Relaxed point defects in NaSn2Cu3O6 (C2/m)

Each is one defect in a periodic cell, named by the atoms that it adds and removes. Nearby atoms may have rearranged, and its site needn't be the most stable one. Unless it was free, the lattice is the bulk crystal's, which may come from another functional.

One Cu vacancy (Cu14Na5O30Sn10, charge -1), loosely relaxed in r2SCAN:
59
Lattice="-7.4953 0 5.8681 0 9.7084 0 -6.4903 4.8542 -5.7799" pbc="T T T"
Sn -6.486 8.096 -5.772
Sn -6.485 11.322 -5.772
Na -6.463 4.854 -5.714
O -7.521 6.652 -4.694
O -7.239 9.708 -4.694
O -7.522 12.765 -4.694
Cu -10.188 4.855 -2.85
Cu -7.503 6.724 -2.866
Cu -4.642 7.991 -2.884
Cu -7.44 9.711 -2.863
Cu -4.648 11.426 -2.881
Cu -7.504 12.688 -2.866
Cu -10.235 7.844 -2.836
Cu -10.237 11.572 -2.835
O -1.768 3.057 -1.068
O -1.767 6.652 -1.069
O -4.574 7.941 -1.055
O -2.051 9.709 -1.064
O -4.576 11.475 -1.053
O -7.39 3.056 -1.045
O -10.411 4.856 -1.039
O -4.89 4.854 -1.033
O -7.391 6.652 -1.046
O -10.18 7.898 -1.001
O -7.676 9.71 -1.034
O -10.181 11.52 -0.999
Sn -2.806 1.618 0.011
Sn -5.589 3.266 0
Na -2.826 4.855 -0.048
Sn -5.588 6.442 -0.001
Sn -2.806 8.09 0.011
Na -8.392 4.855 0.055
Sn -11.195 6.434 0.109
Sn -8.389 8.083 0.054
Na -11.182 9.709 0.05
Na -5.601 9.708 0.054
Sn -8.389 11.334 0.055
Sn -11.195 12.984 0.11
O -3.817 3.05 1.112
O -11.899 4.855 1.147
O -6.368 4.854 1.142
O -3.818 6.658 1.112
O -6.601 7.901 1.112
O -9.109 9.707 1.142
O -3.516 9.708 1.102
O -6.603 11.516 1.113
O -9.393 3.055 1.152
O -9.393 6.655 1.151
O -12.207 7.942 1.156
O -12.21 11.477 1.158
Cu -6.549 1.865 2.947
Cu -6.545 7.846 2.947
Cu -9.28 2.984 2.973
Cu -6.593 4.854 2.954
Cu -9.28 6.729 2.972
Cu -9.343 9.707 2.971
O -6.477 1.806 4.779
O -6.775 4.855 4.782
O -6.475 7.903 4.779

One Sn vacancy (Cu15Na5O30Sn9, charge -4), loosely relaxed in r2SCAN:
59
Lattice="-7.4953 0 5.8681 0 9.7084 0 -6.4903 4.8542 -5.7799" pbc="T T T"
O -7.481 12.868 -4.722
O -7.674 6.409 -4.579
O -7.339 9.971 -4.573
Cu -4.577 4.831 -2.873
Cu -4.627 11.569 -2.865
Cu -7.438 12.76 -2.89
Cu -7.576 6.55 -2.825
Cu -4.452 7.803 -2.835
Cu -7.488 9.899 -2.814
Cu -10.236 14.553 -2.846
O -2.089 3.05 -1.191
O -4.858 4.851 -1.055
O -1.811 6.692 -1.081
O -2.128 9.685 -1.096
O -7.385 3.068 -1.045
O -10.358 4.823 -1.005
O -7.345 6.651 -1.011
O -10.109 7.933 -1.028
O -4.582 7.921 -1.012
O -7.646 9.708 -0.99
O -4.661 11.435 -1.027
O -10.173 11.464 -1.02
Sn -2.751 1.645 0.018
Sn -5.587 3.223 0.012
Na -8.377 4.845 0.045
Na -2.662 4.787 0.004
Sn -5.573 6.465 0.032
Sn -2.777 8.112 0.048
Na -5.604 9.699 0.043
Sn -11.205 12.961 0.036
Sn -11.228 6.501 0.068
Sn -8.395 8.074 0.074
Na -11.318 9.643 0.073
Sn -8.411 11.32 0.053
O -9.401 3.067 1.096
O -3.87 3.079 1.11
O -6.334 4.854 1.077
O -9.321 6.58 1.115
O -3.807 6.611 1.101
O -6.596 7.921 1.13
O -9.121 9.704 1.139
O -3.624 9.677 1.094
O -6.638 11.508 1.096
O -11.853 4.829 1.179
O -12.17 11.542 1.169
O -11.888 7.908 1.274
Cu -6.407 1.695 2.911
Cu -9.532 2.946 2.918
Cu -3.744 3.042 2.931
Cu -6.494 5.045 2.901
Cu -3.746 6.604 2.93
Cu -9.35 6.715 2.952
Cu -6.544 7.904 2.975
Cu -9.402 9.687 2.957
O -6.306 1.549 4.664
O -6.65 5.112 4.659
O -6.5 8.015 4.807
Na -7.494 0.146 5.867
Sn -7.491 6.423 5.866

One Sn vacancy (Cu15Na5O30Sn9, charge -3, atomic moments summing to 1 μB), loosely relaxed in r2SCAN:
59
Lattice="-7.4953 0 5.8681 0 9.7084 0 -6.4903 4.8542 -5.7799" pbc="T T T"
O -7.479 12.869 -4.72
O -7.68 6.418 -4.577
O -7.325 9.97 -4.568
Cu -4.56 4.827 -2.872
Cu -4.615 11.572 -2.87
Cu -7.435 12.752 -2.891
Cu -7.59 6.57 -2.829
Cu -4.42 7.791 -2.842
Cu -10.234 7.885 -2.847
Cu -7.49 9.913 -2.814
Cu -10.233 14.56 -2.848
O -2.08 3.037 -1.192
O -4.857 4.851 -1.059
O -1.814 6.693 -1.085
O -2.135 9.686 -1.095
O -7.383 3.066 -1.05
O -10.352 4.823 -1.011
O -7.345 6.658 -1.019
O -10.105 7.927 -1.028
O -4.574 7.916 -1.023
O -7.65 9.711 -0.992
O -4.656 11.441 -1.036
O -10.171 11.468 -1.02
Sn -2.76 1.639 0.024
Sn -5.591 3.225 0.014
Na -2.656 4.782 0.014
Sn -5.573 6.468 0.032
Na -5.605 9.697 0.037
Sn -11.207 12.965 0.026
Na -8.374 4.844 0.051
Sn -11.222 6.489 0.06
Sn -8.389 8.081 0.075
Sn -2.776 8.109 0.056
Na -11.327 9.635 0.066
Sn -8.407 11.319 0.054
O -9.409 3.061 1.105
O -3.873 3.073 1.114
O -6.329 4.857 1.077
O -9.325 6.586 1.118
O -3.809 6.613 1.106
O -6.597 7.919 1.135
O -9.127 9.705 1.145
O -3.625 9.677 1.095
O -6.638 11.512 1.103
O -11.848 4.827 1.182
O -12.166 11.543 1.168
O -11.9 7.891 1.273
Cu -6.397 1.71 2.914
Cu -9.565 2.933 2.924
Cu -6.488 5.061 2.9
Cu -3.746 6.607 2.933
Cu -9.362 6.719 2.953
Cu -6.548 7.893 2.977
Cu -9.423 9.682 2.959
O -6.301 1.557 4.661
O -6.662 5.113 4.653
O -6.502 8.014 4.806
Na -7.494 0.154 5.867
Sn -7.494 6.425 5.866

One interstitial O atom (Cu15Na5O31Sn10, charge -2), loosely relaxed in r2SCAN:
61
Lattice="-7.4953 0 5.8681 0 9.7084 0 -6.4903 4.8542 -5.7799" pbc="T T T"
Sn -6.5 8.09 -5.767
O -7.487 12.796 -4.717
O -7.509 6.659 -4.629
O -7.189 9.692 -4.634
Cu -4.562 7.871 -2.957
Cu -4.509 4.895 -2.887
Cu -4.516 11.482 -2.879
Cu -7.419 12.75 -2.892
Cu -7.502 6.796 -2.778
Cu -10.134 7.896 -2.773
Cu -7.471 9.614 -2.793
O -7.341 3.076 -1.069
O -10.532 4.821 -1.076
O -4.836 4.845 -1.058
O -4.503 7.904 -1.141
O -10.177 11.575 -1.082
O -1.784 3.055 -1.039
O -1.798 6.553 -1.005
O -7.704 9.666 -0.96
O -2.074 9.753 -1.046
O -4.544 11.537 -1.037
O -7.401 6.711 -0.944
O -10.096 7.907 -0.939
Na -8.401 4.86 -0.075
Na -11.203 9.717 -0.108
Na -5.581 9.725 -0.118
Sn -5.587 3.249 0.049
Sn -11.193 6.445 0.012
Sn -5.567 6.492 -0.023
Sn -2.776 8.084 -0.027
Sn -8.416 11.35 -0.009
Sn -2.793 1.61 0.065
Na -2.788 4.83 0.067
Sn -11.195 12.944 0.092
Sn -8.39 8.104 0.496
O -9.395 3.131 1.107
O -11.987 4.846 1.131
O -6.318 4.866 1.097
O -9.517 6.377 1.111
O -3.776 6.626 1.051
O -12.198 7.928 1.093
O -6.317 8.003 1.051
O -3.551 9.679 1.081
O -9.345 9.938 1.065
O -6.623 11.505 1.091
O -3.816 3.055 1.163
O -12.2 11.453 1.162
O -8.359 8.141 2.579
Cu -6.6 1.825 2.924
Cu -6.602 4.859 2.92
Cu -3.851 6.804 2.877
Cu -6.393 7.947 2.928
Cu -3.907 9.589 2.881
Cu -9.413 9.837 2.947
Cu -9.362 2.998 2.964
Cu -9.458 6.467 2.985
O -6.511 1.793 4.757
O -6.815 4.837 4.755
O -6.442 7.878 4.807
Na -7.498 9.701 5.799
Sn -7.494 6.456 5.865

One interstitial Sn atom (Cu15Na5O30Sn11, charge +2), loosely relaxed in r2SCAN:
61
Lattice="-7.4953 0 5.8681 0 9.7084 0 -6.4903 4.8542 -5.7799" pbc="T T T"
Na -6.474 4.846 -5.633
O -7.514 6.652 -4.69
O -7.185 9.702 -4.677
O -7.513 12.744 -4.689
Cu -4.641 4.841 -2.858
Cu -7.434 6.671 -2.865
Cu -4.902 7.499 -2.859
Cu -10.171 7.767 -2.881
Cu -7.439 9.713 -2.859
Cu -10.159 11.636 -2.882
Cu -4.862 11.797 -2.883
Cu -7.424 12.71 -2.864
O -1.793 3.047 -1.085
O -1.794 6.646 -1.087
O -10.127 7.84 -1.059
O -4.602 7.878 -1.056
O -2.03 9.7 -1.105
O -4.599 11.521 -1.067
O -10.119 11.575 -1.062
O -7.345 3.055 -1.04
O -10.477 4.848 -1.044
O -4.87 4.849 -1.037
O -7.347 6.635 -1.041
O -7.695 9.706 -1.036
Na -11.213 9.714 -0.756
Sn -2.8 1.606 0.001
Sn -0.032 3.234 -0.017
Na -8.399 4.847 0.001
Na -2.797 4.842 0.026
Sn -0.028 6.458 -0.022
Sn -8.375 8.066 0.029
Sn -2.8 8.082 0.007
Na -5.605 9.7 0.039
Sn -8.378 11.34 0.036
Sn -5.594 3.238 0.064
Sn -11.178 6.446 0.052
Sn -5.597 6.454 0.075
Sn -11.178 12.954 0.057
O -9.417 3.043 1.141
O -3.807 3.044 1.093
O -6.365 4.843 1.115
O -3.804 6.637 1.096
O -9.421 6.66 1.139
O -12.198 7.932 1.147
O -6.63 7.921 1.138
O -3.523 9.699 1.075
O -12.191 11.451 1.125
O -6.629 11.482 1.14
O -11.878 4.846 1.188
O -9.12 9.699 1.167
Sn -11.007 9.627 2.483
Cu -6.754 4.833 2.891
Cu -3.761 9.703 2.905
Cu -6.567 1.744 2.967
Cu -9.312 3.032 2.96
Cu -9.325 6.675 2.959
Cu -6.576 7.963 2.967
Cu -8.497 9.721 3.099
O -6.894 4.843 4.713
O -6.481 1.775 4.797
O -6.481 7.923 4.795

O in place of one Na atom (Cu15Na4O31Sn10, charge -3), loosely relaxed in r2SCAN:
60
Lattice="-7.4953 0 5.8681 0 9.7084 0 -6.4903 4.8542 -5.7799" pbc="T T T"
O -7.516 6.707 -4.69
O -7.182 9.699 -4.723
O -7.593 12.661 -4.723
Cu -4.652 5.015 -2.898
Cu -7.392 6.686 -2.874
Cu -4.635 7.847 -2.911
Cu -7.411 9.745 -2.892
Cu -4.55 11.32 -2.928
Cu -7.601 12.754 -2.873
Cu -10.16 11.68 -2.828
Cu -10.102 14.459 -2.833
O -5.621 3.295 -2.512
O -1.8 3.081 -1.07
O -1.803 6.616 -1.14
O -10.188 7.915 -1.13
O -4.597 7.995 -1.055
O -7.695 9.742 -1.067
O -2.043 9.698 -1.114
O -4.475 11.227 -1.052
O -7.675 3.171 -1.006
O -10.462 4.839 -1.039
O -4.664 5.102 -1.01
O -7.381 6.656 -1.042
O -10.242 11.508 -0.998
Sn -5.591 3.253 -0.44
Sn -2.764 1.576 0.016
Sn -11.247 6.468 -0.023
Sn -8.428 8.117 -0.023
Sn -2.772 8.112 -0.048
Na -11.228 9.698 -0.031
Na -2.789 4.879 0.143
Sn -5.585 6.516 0.057
Na -5.596 9.722 0.113
Sn -8.45 11.368 0.055
Sn -11.28 12.974 0.086
Na -8.437 4.887 0.153
O -3.892 3.053 0.97
O -6.31 4.829 1.012
O -6.604 11.567 0.966
O -11.889 4.923 1.12
O -9.464 6.706 1.067
O -3.832 6.744 1.13
O -12.216 7.926 1.093
O -6.669 7.958 1.099
O -9.17 9.711 1.089
O -3.462 9.684 1.127
O -12.211 11.416 1.066
O -9.508 3.067 1.171
Cu -6.498 1.992 2.79
Cu -3.854 3.042 2.805
Cu -6.549 4.793 2.844
Cu -9.462 6.689 2.905
Cu -6.587 7.882 2.92
Cu -9.509 9.739 2.917
Cu -9.427 3.014 2.984
O -6.448 1.909 4.622
O -6.827 4.856 4.683
O -6.493 7.898 4.729
Sn -7.503 3.224 5.811
Sn -7.516 6.489 5.822

O in place of one Na atom (Cu15Na4O31Sn10, charge -2, atomic moments summing to 1 μB), loosely relaxed in r2SCAN:
60
Lattice="-7.4953 0 5.8681 0 9.7084 0 -6.4903 4.8542 -5.7799" pbc="T T T"
O -7.524 6.715 -4.69
O -7.175 9.701 -4.717
O -7.589 12.66 -4.707
Cu -4.652 4.973 -2.89
Cu -7.418 6.713 -2.877
Cu -4.639 7.885 -2.916
Cu -7.415 9.709 -2.89
Cu -4.574 11.387 -2.929
Cu -7.593 12.763 -2.862
Cu -10.198 11.648 -2.842
Cu -10.159 14.5 -2.849
O -5.71 3.326 -2.547
O -1.799 3.08 -1.078
O -1.797 6.624 -1.131
O -10.182 7.909 -1.119
O -4.589 7.975 -1.071
O -7.693 9.738 -1.068
O -2.069 9.71 -1.12
O -4.496 11.293 -1.064
O -7.661 3.161 -1.013
O -10.467 4.84 -1.048
O -4.679 5.06 -1.015
O -7.374 6.649 -1.049
O -10.225 11.508 -1.02
Sn -5.605 3.256 -0.375
Sn -2.769 8.118 -0.052
Sn -2.77 1.589 0.015
Sn -11.238 6.463 -0.013
Sn -8.421 8.105 -0.018
Na -11.224 9.695 -0.042
Na -2.78 4.874 0.131
Sn -5.586 6.515 0.051
Na -5.592 9.725 0.092
Sn -8.45 11.352 0.063
Sn -11.267 12.97 0.07
Na -8.441 4.885 0.155
O -3.895 3.057 0.984
O -6.309 4.829 1.009
O -6.609 11.566 0.977
O -11.862 4.906 1.14
O -9.458 6.699 1.079
O -3.825 6.737 1.119
O -12.215 7.918 1.106
O -6.657 7.957 1.096
O -9.165 9.703 1.092
O -3.469 9.688 1.12
O -12.203 11.426 1.07
O -9.497 3.056 1.162
Cu -6.498 1.98 2.806
Cu -3.852 3.038 2.818
Cu -6.552 4.783 2.844
Cu -9.417 6.695 2.913
Cu -6.588 7.892 2.919
Cu -9.454 9.734 2.921
Cu -9.396 3.01 2.974
O -6.441 1.901 4.639
O -6.821 4.852 4.683
O -6.487 7.894 4.728
Sn -7.502 3.224 5.81
Sn -7.507 6.482 5.819

O in place of one Cu atom (Cu14Na5O31Sn10, charge +1), loosely relaxed in r2SCAN:
60
Lattice="-7.4953 0 5.8681 0 9.7084 0 -6.4903 4.8542 -5.7799" pbc="T T T"
Na -6.491 4.88 -5.755
Sn -6.485 8.112 -5.769
O -7.559 6.659 -4.685
O -7.252 9.756 -4.706
O -7.488 12.802 -4.659
Cu -7.535 6.694 -2.863
Cu -7.546 9.741 -2.9
Cu -4.637 11.719 -2.885
Cu -4.641 4.918 -2.84
Cu -10.189 7.869 -2.844
Cu -7.418 12.73 -2.838
O -3.895 6.742 -2.427
O -4.429 7.65 -1.314
O -1.779 3.076 -1.079
O -1.7 6.713 -1.051
O -7.714 9.722 -1.074
O -2.084 9.716 -1.072
O -4.58 11.533 -1.074
O -7.385 3.067 -1.014
O -4.938 4.787 -1.019
O -10.495 4.936 -1.033
O -7.378 6.654 -1.04
O -10.148 7.936 -1.023
O -10.19 11.538 -1.033
Na -5.604 9.697 -0.154
Sn -2.806 1.632 0.005
Na -8.431 4.881 0.041
Na -2.805 4.872 -0.032
Sn -5.626 6.418 0.031
Sn -8.393 8.106 0.046
Sn -2.752 8.104 0.044
Sn -8.419 11.332 0.043
Sn -11.182 13.019 0.046
Sn -5.628 3.201 0.09
Sn -11.248 6.556 0.101
Na -11.197 9.734 0.106
Sn -13.945 11.353 0.103
O -9.416 3.08 1.133
O -3.833 3.059 1.113
O -6.362 4.844 1.148
O -3.85 6.681 1.08
O -12.246 7.993 1.091
O -6.56 7.951 1.069
O -3.606 9.693 1.054
O -6.627 11.428 1.11
O -11.897 4.891 1.196
O -9.426 6.7 1.173
O -9.091 9.72 1.156
O -12.193 11.591 1.169
Cu -3.834 0.046 2.903
Cu -6.598 1.714 2.94
Cu -3.785 6.7 2.917
Cu -6.497 7.937 2.916
Cu -9.342 3.016 2.962
Cu -6.6 4.902 2.959
Cu -9.44 6.803 3.002
Cu -9.261 9.751 2.984
O -6.532 1.756 4.752
O -6.789 4.902 4.767
O -6.462 7.953 4.754

O in place of one Cu atom (Cu14Na5O31Sn10, charge -1), loosely relaxed in r2SCAN:
60
Lattice="-7.4953 0 5.8681 0 9.7084 0 -6.4903 4.8542 -5.7799" pbc="T T T"
O -7.526 6.639 -4.707
O -7.283 9.734 -4.712
O -7.546 12.816 -4.693
Cu -4.755 4.723 -2.948
Cu -7.503 6.653 -2.89
Cu -7.527 9.808 -2.898
Cu -4.677 11.631 -2.874
Cu -7.423 12.789 -2.861
Cu -10.299 7.852 -2.772
Cu -10.232 11.47 -2.847
Cu -10.264 5.017 -2.736
O -1.771 3.073 -1.06
O -4.924 4.85 -1.091
O -7.362 6.692 -1.08
O -1.758 6.736 -1.081
O -7.676 9.809 -1.066
O -2.163 9.764 -1.088
O -7.379 3.11 -1.022
O -4.579 7.99 -1.006
O -10.181 11.513 -1.015
O -4.59 11.584 -1.039
O -10.498 4.934 -0.881
O -10.197 7.897 -0.94
Na -2.808 4.891 -0.112
Na -8.39 4.915 0.035
Sn -5.572 6.547 -0.032
Sn -0.034 6.485 0.02
Sn -2.861 8.139 0.026
Sn -8.377 8.167 -0.029
Na -5.589 9.764 0.008
Sn -11.239 12.955 0.034
Sn -2.818 1.659 0.053
Sn -5.612 3.297 0.084
Sn -13.945 8.099 0.106
Na -11.215 9.693 0.098
Sn -8.405 11.387 0.076
Sn -11.21 6.471 0.47
O -9.46 3.104 1.145
O -12.263 4.682 1.083
O -6.321 4.943 1.117
O -3.799 6.603 1.112
O -9.196 6.734 1.132
O -6.609 7.993 1.08
O -9.095 9.764 1.142
O -6.63 1.851 1.163
O -3.839 3.108 1.156
O -12.267 8.016 1.217
O -3.528 9.773 1.193
O -12.235 11.5 1.162
O -10.853 5.891 2.629
Cu -6.562 4.949 2.942
Cu -9.248 6.732 2.947
Cu -6.614 7.855 2.897
Cu -6.482 1.836 3.007
Cu -9.368 3.015 2.978
Cu -9.341 9.803 2.966
O -6.498 7.86 4.717
O -6.431 1.788 4.83
O -6.817 4.895 4.759
Na -7.584 9.717 5.652

O in place of one Cu atom (Cu14Na5O31Sn10, charge -2, atomic moments summing to 1 μB), loosely relaxed in r2SCAN:
60
Lattice="-7.4953 0 5.8681 0 9.7084 0 -6.4903 4.8542 -5.7799" pbc="T T T"
Sn -6.521 11.344 -5.748
O -7.525 6.63 -4.72
O -7.294 9.731 -4.713
O -7.539 12.831 -4.681
Cu -4.797 4.706 -2.941
Cu -7.479 6.629 -2.904
Cu -7.535 9.809 -2.899
Cu -4.676 11.641 -2.872
Cu -7.399 12.823 -2.85
Cu -10.295 7.851 -2.762
Cu -10.221 11.472 -2.843
Cu -10.251 5.017 -2.732
O -1.78 3.076 -1.062
O -4.929 4.841 -1.062
O -7.339 6.694 -1.097
O -1.749 6.733 -1.051
O -7.671 9.811 -1.065
O -2.169 9.762 -1.088
O -7.38 3.109 -1.007
O -4.569 7.997 -0.996
O -10.181 11.514 -1.012
O -4.594 11.576 -1.028
O -10.49 4.935 -0.882
O -10.199 7.905 -0.934
Na -2.809 4.894 -0.131
Na -8.39 4.917 0.02
Sn -5.564 6.543 -0.032
Sn -2.848 8.129 0.032
Sn -8.374 8.156 -0.034
Na -5.585 9.762 0.006
Sn -11.25 12.962 0.032
Sn -2.819 1.659 0.051
Sn -5.611 3.299 0.095
Sn -13.946 8.097 0.097
Na -11.215 9.693 0.084
Sn -8.409 11.386 0.08
Sn -11.204 6.457 0.55
O -9.46 3.107 1.141
O -12.296 4.648 1.055
O -6.332 4.944 1.125
O -3.792 6.594 1.117
O -9.143 6.721 1.112
O -6.589 8.003 1.061
O -9.097 9.764 1.138
O -6.628 1.845 1.167
O -3.834 3.105 1.164
O -12.278 8.049 1.205
O -3.521 9.773 1.194
O -12.227 11.48 1.159
O -10.917 5.972 2.599
Cu -6.599 4.965 2.944
Cu -6.637 7.833 2.882
Cu -6.482 1.841 3.012
Cu -9.38 3.037 2.975
Cu -9.217 6.725 2.958
Cu -9.347 9.78 2.963
O -6.496 7.838 4.703
O -6.432 1.794 4.832
O -6.826 4.897 4.761
Na -7.579 9.715 5.614

O in place of one Sn atom (Cu15Na5O31Sn9, charge -2, atomic moments summing to 2 μB), loosely relaxed in r2SCAN:
60
Lattice="-7.4953 0 5.8681 0 9.7084 0 -6.4903 4.8542 -5.7799" pbc="T T T"
Sn -6.5 11.309 -5.751
Na -6.525 4.998 -5.678
O -7.5 12.888 -4.674
O -7.689 6.483 -4.565
O -7.289 9.97 -4.544
Cu -7.446 12.756 -2.852
Cu -4.512 4.828 -2.827
Cu -7.587 6.646 -2.817
Cu -4.476 7.805 -2.842
Cu -10.239 7.855 -2.797
Cu -7.482 9.941 -2.798
Cu -10.247 11.487 -2.819
Cu -4.621 11.616 -2.848
O -2.213 3.145 -1.174
O -2.157 9.716 -1.063
O -7.393 3.092 -1.014
O -10.376 4.875 -0.981
O -4.858 4.881 -1.027
O -7.351 6.698 -1.001
O -1.819 6.717 -1.031
O -10.13 7.914 -0.971
O -4.571 7.925 -1.018
O -7.679 9.749 -0.981
O -10.176 11.493 -0.996
O -4.663 11.482 -1.021
Sn -2.768 1.681 0.038
Sn -5.593 3.263 0.033
Na -5.597 9.714 -0.043
Sn -11.213 12.969 0.04
Na -2.676 4.835 0.118
Na -8.36 4.868 0.056
Sn -5.578 6.494 0.053
Sn -8.373 8.125 0.091
Sn -2.793 8.14 0.088
Na -11.347 9.651 0.12
Sn -8.42 11.351 0.083
Sn -11.11 6.494 0.21
O -9.416 3.098 1.133
O -6.339 4.887 1.105
O -3.828 6.657 1.14
O -3.652 9.722 1.12
O -6.62 11.502 1.096
O -3.902 3.077 1.171
O -11.831 4.839 1.22
O -9.266 6.619 1.184
O -6.586 7.97 1.152
O -9.13 9.728 1.177
O -12.175 11.573 1.194
O -12.012 7.874 1.255
Cu -6.151 1.445 2.818
Cu -3.819 0.088 2.948
Cu -9.668 3.023 2.947
Cu -6.484 5.131 2.92
Cu -9.316 6.746 3.018
Cu -6.543 7.946 2.997
Cu -9.432 9.685 2.993
O -7.351 2.086 4.307
O -6.158 1.256 4.619
O -6.638 5.179 4.668
O -6.513 8.055 4.83

O in place of one Sn atom (Cu15Na5O31Sn9, charge -4), loosely relaxed in r2SCAN:
60
Lattice="-7.4953 0 5.8681 0 9.7084 0 -6.4903 4.8542 -5.7799" pbc="T T T"
Sn -6.579 11.303 -5.653
O -7.539 12.914 -4.689
O -7.683 6.413 -4.567
O -7.549 10.047 -4.479
Cu -4.578 4.773 -2.905
Cu -10.189 11.376 -2.865
Cu -7.523 12.795 -2.862
Cu -7.617 6.525 -2.812
Cu -4.503 7.716 -2.805
Cu -4.624 11.545 -2.843
Cu -10.238 14.532 -2.833
Cu -7.63 9.884 -2.734
O -2.131 3.041 -1.171
O -4.858 4.835 -1.092
O -1.843 6.71 -1.052
O -2.145 9.684 -1.06
O -10.378 4.766 -1.004
O -7.391 6.618 -1.003
O -10.136 7.883 -0.986
O -4.635 7.942 -1.002
O -4.673 11.379 -1.016
O -10.085 11.491 -1.036
O -7.4 12.746 -1.035
O -7.656 9.662 -0.922
Na -0.022 0.132 0.017
Sn -5.594 3.189 -0.034
Na -2.727 4.792 -0.032
Sn -5.604 6.445 -0.004
Sn -11.223 12.877 0.005
Sn -2.773 1.644 0.052
Na -8.424 4.799 0.063
Sn -11.245 6.425 0.06
Sn -8.427 8.031 0.106
Sn -2.835 8.116 0.061
Na -5.637 9.674 0.102
Sn -8.406 11.296 0.095
Na -11.308 9.559 0.465
O -6.395 4.804 0.972
O -9.441 3.017 1.129
O -3.908 3.076 1.12
O -11.881 4.739 1.149
O -3.851 6.6 1.079
O -3.652 9.68 1.113
O -6.634 11.497 1.104
O -9.355 6.537 1.153
O -6.63 7.861 1.155
O -9.119 9.672 1.194
O -12.221 11.505 1.196
O -12.009 7.729 1.311
Cu -5.953 4.972 2.708
Cu -6.392 1.66 2.907
Cu -9.591 2.917 2.943
Cu -3.823 3.098 2.961
Cu -9.401 6.73 2.983
Cu -6.611 7.82 3
Cu -9.383 9.671 3.007
O -5.705 5.265 4.416
O -6.321 1.473 4.651
O -6.563 7.915 4.835
O -7.02 4.806 4.977

O in place of one Sn atom (Cu15Na5O31Sn9, charge -1, atomic moments summing to 1 μB), loosely relaxed in r2SCAN:
60
Lattice="-7.4953 0 5.8681 0 9.7084 0 -6.4903 4.8542 -5.7799" pbc="T T T"
Sn -6.502 11.311 -5.751
Na -6.528 4.998 -5.668
O -7.503 12.878 -4.663
O -7.682 6.509 -4.568
O -7.299 9.975 -4.535
Cu -4.511 4.829 -2.829
Cu -7.581 6.679 -2.825
Cu -4.453 7.805 -2.844
Cu -10.243 7.862 -2.797
Cu -7.518 9.975 -2.799
Cu -10.25 11.471 -2.814
Cu -4.605 11.626 -2.85
Cu -7.451 12.725 -2.847
O -2.188 3.134 -1.178
O -2.155 9.715 -1.053
O -7.391 3.079 -1.013
O -10.384 4.876 -0.988
O -4.861 4.876 -1.032
O -7.347 6.708 -1.013
O -1.813 6.722 -1.035
O -10.13 7.909 -0.974
O -4.565 7.924 -1.024
O -7.688 9.75 -0.984
O -10.173 11.493 -0.991
O -4.651 11.489 -1.026
Na -5.596 9.714 -0.052
Sn -2.772 1.68 0.045
Sn -5.593 3.26 0.038
Na -8.36 4.866 0.046
Sn -5.576 6.498 0.045
Sn -11.213 12.969 0.04
Na -2.678 4.838 0.101
Sn -8.37 8.125 0.094
Sn -2.797 8.13 0.088
Na -11.35 9.65 0.124
Sn -8.416 11.344 0.1
Sn -11.111 6.491 0.21
O -9.42 3.095 1.138
O -6.335 4.893 1.107
O -3.83 6.654 1.146
O -3.644 9.719 1.124
O -6.607 11.5 1.104
O -3.898 3.082 1.173
O -11.834 4.838 1.222
O -9.266 6.617 1.183
O -6.585 7.963 1.159
O -9.128 9.723 1.191
O -12.183 11.578 1.196
O -12.014 7.869 1.257
Cu -6.134 1.431 2.819
Cu -3.829 0.083 2.945
Cu -9.688 3.026 2.949
Cu -6.475 5.156 2.924
Cu -9.316 6.747 3.015
Cu -6.548 7.91 2.999
Cu -9.439 9.679 3.003
O -7.34 2.106 4.268
O -6.176 1.266 4.614
O -6.653 5.171 4.666
O -6.514 8.048 4.826

O in place of one Sn atom (Cu15Na5O31Sn9, charge -3, atomic moments summing to 1 μB), loosely relaxed in r2SCAN:
60
Lattice="-7.4953 0 5.8681 0 9.7084 0 -6.4903 4.8542 -5.7799" pbc="T T T"
Na -6.507 5.008 -5.731
O -7.547 12.909 -4.683
O -7.707 6.42 -4.546
O -7.422 9.996 -4.533
Cu -4.563 4.78 -2.897
Cu -4.67 11.56 -2.859
Cu -7.511 12.806 -2.857
Cu -7.629 6.518 -2.795
Cu -4.526 7.7 -2.817
Cu -7.558 9.889 -2.784
Cu -10.218 11.362 -2.848
Cu -10.255 14.537 -2.828
O -2.136 3.048 -1.175
O -12.286 9.867 -1.232
O -4.864 4.836 -1.085
O -2.14 9.693 -1.051
O -7.415 3.059 -1.027
O -10.353 4.765 -0.996
O -7.393 6.593 -0.986
O -1.883 6.727 -1.048
O -10.124 7.891 -0.992
O -4.633 7.929 -1.008
O -7.666 9.669 -0.97
O -10.135 11.438 -1.017
O -4.676 11.398 -1.029
Sn -2.775 1.652 0.046
Sn -5.596 3.197 -0.033
Na -2.708 4.79 -0.007
Sn -5.597 6.44 -0.002
Sn -11.222 12.892 0.017
Na -8.408 4.802 0.146
Sn -11.249 6.434 0.054
Sn -0.101 6.487 0.076
Sn -8.407 8.038 0.097
Sn -2.847 8.136 0.071
Na -5.641 9.682 0.065
Sn -8.403 11.287 0.079
Na -11.237 9.589 0.598
O -9.448 2.993 1.126
O -3.906 3.084 1.126
O -6.331 4.816 1.052
O -3.85 6.604 1.105
O -6.611 7.867 1.145
O -3.673 9.691 1.117
O -6.634 11.502 1.093
O -11.876 4.749 1.155
O -9.37 6.57 1.158
O -9.061 9.668 1.211
O -12.254 11.508 1.173
O -12.047 7.735 1.296
Cu -5.817 4.888 2.795
Cu -6.396 1.63 2.893
Cu -9.606 2.896 2.942
Cu -3.807 3.091 2.958
Cu -9.452 6.752 2.989
Cu -6.587 7.889 2.976
Cu -9.316 9.681 3.027
O -6.312 1.457 4.636
O -7.258 4.944 4.621
O -6.537 7.906 4.801
